Relaxed surfaces of U5NiCo3 (P3m1)

Miller indices refer to the conventional cell with roughly a = 4.4 Å, c = 8.2 Å. A slab's termination, or an adsorbate's site, needn't be the most stable one. Unless it was free, the lattice is the bulk crystal's, which may come from another functional.

A (01-13) slab (15 Co, 5 Ni and 25 U atoms, net moment 25.1 μB), relaxed in r2SCAN with the first 9 atoms held:
45
Lattice="4.3717 0 0 -2.1858 14.1371 0 0 0 24.6479" pbc="T T F"
U 2.186 7.721 12.228
Ni 0 9.298 12.218
U 0 6.079 12.323
Co 2.186 10.821 12.284
U 0 12.372 12.31
U 2.186 13.951 12.299
Co 2.186 1.335 12.366
Co 0 2.881 12.399
U 2.186 4.43 12.429
U 2.186 1.726 7.444
U 0 6.2 7.722
U 2.186 7.941 7.706
U 0 12.252 7.759
Ni 0 3.179 7.877
Co 0 9.309 7.99
Co 2.186 10.879 8.028
U 2.186 14.009 7.96
Co 2.186 4.532 8.072
Ni 2.186 6.274 9.949
U 0 4.705 9.977
Co 0 7.718 10.047
U 0 1.323 10.136
U 2.186 3.04 10.126
U 2.186 9.313 10.061
U 0 10.869 10.069
Co 2.186 12.457 10.082
Co 0 13.986 10.108
U 0 1.338 14.539
U 2.186 9.044 14.46
Ni 2.186 12.363 14.545
U 2.186 2.891 14.566
Co 0 4.435 14.622
U 0 10.826 14.608
Co 0 13.855 14.566
Co 2.186 5.906 14.678
U 0 7.442 14.68
Ni 2.186 1.304 16.629
Co 0 2.853 16.64
Co 2.186 7.646 16.592
Co 0 9.068 16.649
U 0 12.327 16.716
U 2.186 4.339 16.883
U 0 6.025 16.921
U 2.186 14.051 16.879
U 2.186 10.48 17.164

A (01-12) slab (12 Co, 4 Ni and 20 U atoms, net moment 24.1 μB), relaxed in r2SCAN with the first 14 atoms held:
36
Lattice="4.3717 0 0 0 11.3221 0 0 0 26.3747" pbc="T T F"
Co 2.186 10.699 11.234
U 0 0.889 11.571
U 2.186 2.526 11.796
U 0 4.155 12.029
Ni 2.186 5.702 12.334
Co 0 7.181 12.701
U 2.186 8.697 13.035
U 0 10.245 13.339
Co 2.186 0.401 13.708
Co 0 1.909 14.048
U 2.186 3.421 14.386
U 0 5.058 14.611
U 2.186 6.687 14.843
Ni 0 8.234 15.149
U 0 5.197 7.76
Co 2.186 6.707 8.432
Co 0 8.194 8.51
U 2.186 9.602 8.588
U 2.186 1.786 8.96
U 0 11.248 9.14
Ni 0 3.156 9.588
Co 2.186 4.519 9.808
U 0 6.157 10.251
U 2.186 7.702 10.54
Co 0 9.243 10.905
Co 2.186 9.653 15.47
U 0 11.253 15.827
U 2.186 1.455 16.144
Co 0 3.088 16.636
Co 2.186 4.434 16.766
U 2.186 7.644 17.262
U 0 5.786 17.425
U 0 9.321 17.81
Ni 2.186 10.75 17.825
Co 0 0.861 17.948
U 2.186 2.435 18.613
